Relaxed structures: Fm-3m Xe(100) on I222 Ag2BaSnS4(001)

5 cells of Xe(100) on 2 of Ag2BaSnS4(001), with [01-3] along [110]; the film is strained by +4.5% and +0.0% in the plane and −2.7% along its normal. The learned potential PET-MAD placed the film on the substrate, for up to three pairs of terminations. DFT then relaxed up to 6 Å on each side of the interface, with the rest of the substrate held and the rest of the film rigid, and the same atoms of each slab alone.

The interface (Ag24Ba12S48Sn12Xe30), relaxed in r2SCAN+rVV10:
126
Lattice="6.8451 7.1502 0 -6.8451 7.1502 0 0 0 56" pbc="T T F"
Ag -0.009 0.015 7.232
S -4.937 5.763 7.162
S 1.908 5.763 7.162
Ag -0.009 7.165 7.232
S -1.927 8.564 7.163
S 4.918 8.564 7.163
Sn -3.429 7.159 8.409
Sn 3.416 7.159 8.409
Ba 0.001 3.582 8.672
Ba 0.001 10.732 8.672
S -2.082 5.752 9.866
S 4.763 5.752 9.866
S -4.769 8.562 9.878
S 2.076 8.562 9.878
Ag -0.001 0.006 10.188
Ag -0.001 7.156 10.188
Ag -3.425 3.58 10.998
Ag 3.42 3.58 10.998
S -1.383 2.164 11.224
S 1.377 4.994 11.226
S -1.383 9.314 11.224
S 1.376 12.144 11.226
Sn 0 3.575 12.582
Ba -3.423 7.15 12.582
Ba 3.423 7.15 12.582
Sn 0 10.725 12.582
S 1.39 2.184 13.961
S -1.39 4.966 13.961
S 1.39 9.334 13.961
S -1.39 12.116 13.961
Ag -3.423 3.575 14.106
Ag 3.423 3.575 14.106
Ag 0 0 15.104
Ag 0 7.15 15.104
S -4.813 5.759 15.248
S 2.032 5.759 15.248
S -2.032 8.541 15.248
S 4.813 8.541 15.248
Ba 0 3.575 16.627
Sn -3.423 7.15 16.627
Sn 3.423 7.15 16.627
Ba 0 10.725 16.627
S -2.032 5.759 18.006
S 4.813 5.759 18.006
S -4.813 8.541 18.006
S 2.032 8.541 18.006
Ag 0 0 18.15
Ag 0 7.15 18.15
Ag -3.423 3.575 19.148
Ag 3.423 3.575 19.148
S -1.39 2.184 19.293
S 1.39 4.966 19.293
S -1.39 9.334 19.293
S 1.39 12.116 19.293
Sn 0 3.575 20.672
Ba -3.423 7.15 20.672
Ba 3.423 7.15 20.672
Sn 0 10.725 20.672
S 1.39 2.184 22.05
S -1.39 4.966 22.05
S 1.39 9.334 22.05
S -1.39 12.116 22.05
Ag -3.423 3.575 22.195
Ag 3.423 3.575 22.195
Ag 0 0 23.193
Ag 0 7.15 23.193
S -4.813 5.759 23.338
S 2.032 5.759 23.338
S -2.032 8.541 23.338
S 4.813 8.541 23.338
Ba 0 3.575 24.716
Sn -3.423 7.15 24.716
Sn 3.423 7.15 24.716
Ba 0 10.725 24.716
S -2.046 5.737 26.078
S 4.799 5.74 26.084
S -4.798 8.557 26.082
S 2.042 8.559 26.079
Ag -6.844 7.148 26.32
Ag -0.001 7.147 26.321
Ag -3.416 10.723 27.111
Ag 3.414 10.725 27.127
S -1.364 2.168 27.436
S 1.358 4.977 27.443
S -1.349 9.317 27.458
S 1.35 12.129 27.459
Ba -3.414 7.139 28.66
Ba 3.413 7.158 28.674
Sn 0.001 3.565 28.885
Sn -0.005 10.728 28.916
S 1.501 2.151 30.118
Ag -3.418 3.569 30.106
Ag 3.411 3.572 30.081
S -1.488 4.962 30.144
S -1.524 12.139 30.137
S 1.496 9.335 30.175
Xe 5.23 8.302 32.924
Xe 1.157 6.552 33.244
Xe -3.088 5.37 33.674
Xe -0.186 10.91 33.685
Xe -4.236 9.553 33.813
Xe -0.242 3.866 36.599
Xe 3.863 5.343 36.596
Xe 2.572 9.505 36.575
Xe -5.772 6.729 36.655
Xe -1.532 8.103 36.685
Xe -2.957 5.278 39.645
Xe 1.15 6.708 39.645
Xe 5.257 8.138 39.645
Xe -4.326 9.568 39.645
Xe -0.219 10.998 39.645
Xe -0.219 3.848 42.623
Xe 3.888 5.278 42.623
Xe -5.695 6.708 42.623
Xe -1.588 8.138 42.623
Xe 2.519 9.568 42.623
Xe -2.959 5.258 45.648
Xe 1.148 6.688 45.648
Xe 5.255 8.118 45.648
Xe -4.328 9.548 45.648
Xe -0.221 10.978 45.648
Xe -0.203 3.85 48.759
Xe 3.904 5.28 48.759
Xe -5.679 6.71 48.759
Xe -1.572 8.14 48.759
Xe 2.535 9.57 48.759

The strained slab of Fm-3m Xe(100) alone (Xe30), relaxed in r2SCAN+rVV10:
30
Lattice="6.8451 7.1502 0 -6.8451 7.1502 0 0 0 28.8" pbc="T T F"
Xe -2.978 5.266 6.772
Xe 1.129 6.696 6.772
Xe 5.236 8.126 6.772
Xe -4.347 9.556 6.772
Xe -0.24 10.986 6.772
Xe -0.23 3.844 9.885
Xe 3.878 5.274 9.885
Xe -5.706 6.704 9.885
Xe -1.599 8.134 9.885
Xe 2.508 9.564 9.885
Xe -2.96 5.28 12.914
Xe 1.147 6.71 12.914
Xe 5.254 8.14 12.914
Xe -4.329 9.57 12.914
Xe -0.222 11.001 12.914
Xe -0.222 3.85 15.891
Xe 3.885 5.28 15.891
Xe -5.698 6.71 15.891
Xe -1.591 8.14 15.891
Xe 2.516 9.57 15.891
Xe -2.962 5.261 18.916
Xe 1.145 6.691 18.916
Xe 5.252 8.121 18.916
Xe -4.331 9.551 18.916
Xe -0.224 10.981 18.916
Xe -0.206 3.853 22.028
Xe 3.901 5.282 22.028
Xe -5.683 6.713 22.028
Xe -1.575 8.143 22.028
Xe 2.532 9.573 22.028
